Relaxed structures: Fm-3m Rb2S(110) on I-42d CuInS2(110)

2 cells of Rb2S(110) on 2 of CuInS2(110), with [001] along [1-10]; the film is strained by +1.7% and +0.7% in the plane and −1.0% along its normal. The learned potential PET-MAD placed the film on the substrate, for up to three pairs of terminations. DFT then relaxed up to 6 Å on each side of the interface, with the rest of the substrate held and the rest of the film rigid, and the same atoms of each slab alone.

The interface (24 Cu, 24 In, 28 Rb and 62 S atoms), relaxed in r2SCAN+rVV10:
138
Lattice="4.4591 6.3681 0 -9.0945 6.3681 0 0 0 53.76" pbc="T T F"
S 1.046 3.769 6.699
S -1.272 10.137 6.699
S -1.075 0.843 6.823
S -3.393 7.211 6.823
In -5.427 5.997 7.431
In 1.35 5.997 7.431
Cu -0.854 2.984 7.499
Cu -3.172 9.352 7.499
Cu -4.719 3.312 8.681
Cu 2.058 3.312 8.681
S -2.435 3.916 8.768
In -9.027 6.399 8.848
In -2.251 6.399 8.848
S -4.753 10.284 8.768
S -6.765 7.344 8.988
S 0.012 7.344 8.988
S -5.639 4.064 10.673
S 1.138 4.064 10.673
In -1.183 3.179 10.782
Cu -5.688 6.367 10.782
Cu 1.089 6.367 10.782
In -3.501 9.547 10.782
S -3.504 7.072 10.907
S 3.273 7.072 10.907
S -6.908 7.072 12.619
S -0.131 7.072 12.619
Cu 0 0 12.732
In -4.547 3.184 12.732
In 2.229 3.184 12.732
Cu -2.318 6.368 12.732
S -2.231 4.072 12.845
S -4.549 10.441 12.845
S -1.072 0.888 14.563
S -3.39 7.256 14.563
Cu -1.159 3.184 14.676
In -5.706 6.368 14.676
In 1.071 6.368 14.676
Cu -3.477 9.552 14.676
S 1.028 3.888 14.788
S -1.29 10.256 14.788
S -2.36 3.888 16.506
S -4.678 10.256 16.506
In 0 0 16.619
Cu -4.547 3.184 16.619
Cu 2.23 3.184 16.619
In -2.318 6.368 16.619
S -6.778 7.256 16.732
S -0.001 7.257 16.732
S -5.619 4.072 18.45
S 1.157 4.073 18.45
In -1.159 3.184 18.563
Cu -5.706 6.368 18.563
Cu 1.071 6.368 18.563
In -3.477 9.552 18.563
S -3.519 7.072 18.675
S 3.257 7.072 18.675
S -6.908 7.072 20.393
S -0.131 7.072 20.393
Cu 0 0 20.506
In -4.547 3.184 20.506
In 2.23 3.184 20.506
Cu -2.318 6.368 20.506
S -2.231 4.072 20.619
S -4.549 10.441 20.619
S -1.072 0.888 22.337
S -3.39 7.256 22.337
Cu -1.159 3.184 22.45
In -5.706 6.368 22.45
In 1.071 6.368 22.45
Cu -3.477 9.552 22.45
S 1.028 3.888 22.562
S -1.29 10.256 22.562
S -4.737 10.243 24.217
S -2.362 3.87 24.277
Cu 2.185 3.128 24.422
In -2.321 6.341 24.378
In -4.622 12.718 24.358
Cu -4.566 3.233 24.454
S -6.773 7.211 24.538
S -0.025 7.29 24.466
Cu 1.078 6.317 26.219
In -3.403 9.508 26.158
S 1.161 4.031 26.268
In -1.202 3.253 26.386
S -5.581 4.063 26.358
S -3.646 7.04 26.395
S 3.231 7.113 26.387
Cu -5.915 6.374 26.545
Cu -8.574 6.288 27.534
Cu -2.086 6.068 27.646
S -0.059 6.822 28.103
S -4.369 10.5 28.164
In 2.327 3.438 28.417
S -2.476 3.976 28.43
S -6.85 7.305 28.432
In -0.374 9.219 28.466
Rb 2.676 7.441 29.721
Rb -4.336 7.868 30.309
S 2.384 4.364 30.693
Rb -0.678 5.272 30.841
S -1.232 9.004 30.768
Rb -7.416 5.295 30.876
Rb -4.529 3.764 33.513
S -5.843 6.813 33.511
Rb -0.282 0.566 33.552
Rb 2.004 3.463 33.643
Rb -2.473 6.974 33.57
S -1.29 3.702 33.656
Rb -2.427 2.106 36.238
Rb -6.975 5.29 36.238
Rb -0.183 5.314 36.237
S 3.199 5.302 36.24
Rb -4.73 8.498 36.237
S -1.348 8.486 36.24
Rb -0.138 0.538 38.939
Rb -4.686 3.722 38.939
S -1.304 3.71 38.941
Rb 2.076 3.698 38.939
S -5.852 6.894 38.941
Rb -2.471 6.882 38.939
Rb -2.427 2.106 41.641
Rb -6.975 5.29 41.641
Rb -0.183 5.314 41.64
S 3.199 5.302 41.642
Rb -4.73 8.498 41.64
S -1.348 8.486 41.642
Rb -0.123 0.561 44.292
Rb -4.67 3.745 44.292
Rb 2.058 3.676 44.287
Rb -2.489 6.859 44.287
S -1.311 3.712 44.443
S -5.858 6.896 44.443
S 3.193 5.301 46.848
S -1.354 8.485 46.848
Rb -2.491 2.011 47.077
Rb -7.038 5.195 47.077
Rb -0.121 5.406 47.078
Rb -4.669 8.59 47.078

The strained slab of Fm-3m Rb2S(110) alone (28 Rb and 14 S atoms), relaxed in r2SCAN+rVV10:
42
Lattice="4.4591 6.3681 0 -9.0945 6.3681 0 0 0 30.24" pbc="T T F"
Rb -2.478 2.04 6.982
Rb -7.035 5.229 6.986
Rb -0.117 5.438 6.998
Rb -4.67 8.63 7.019
S 3.191 5.327 7.224
S -1.357 8.515 7.213
S -1.302 3.725 9.627
S -5.861 6.912 9.634
Rb -0.117 0.581 9.778
Rb 2.061 3.681 9.778
Rb -4.666 3.764 9.767
Rb -2.492 6.871 9.761
Rb -2.432 2.113 12.418
Rb -6.98 5.297 12.418
Rb -0.187 5.321 12.417
S 3.194 5.309 12.419
Rb -4.735 8.505 12.417
S -1.353 8.493 12.419
Rb -0.143 0.545 15.119
Rb -4.691 3.729 15.119
S -1.309 3.717 15.121
Rb 2.071 3.705 15.119
S -5.857 6.901 15.121
Rb -2.476 6.889 15.119
Rb -2.432 2.113 17.82
Rb -6.98 5.297 17.82
Rb -0.187 5.321 17.82
S 3.194 5.309 17.822
Rb -4.735 8.505 17.82
S -1.353 8.493 17.822
Rb -0.127 0.568 20.472
Rb 2.053 3.683 20.467
Rb -4.675 3.752 20.472
Rb -2.494 6.867 20.467
S -1.316 3.719 20.623
S -5.863 6.902 20.623
S 3.188 5.308 23.028
S -1.359 8.492 23.028
Rb -2.495 2.018 23.257
Rb -7.043 5.202 23.257
Rb -0.126 5.413 23.258
Rb -4.674 8.597 23.258
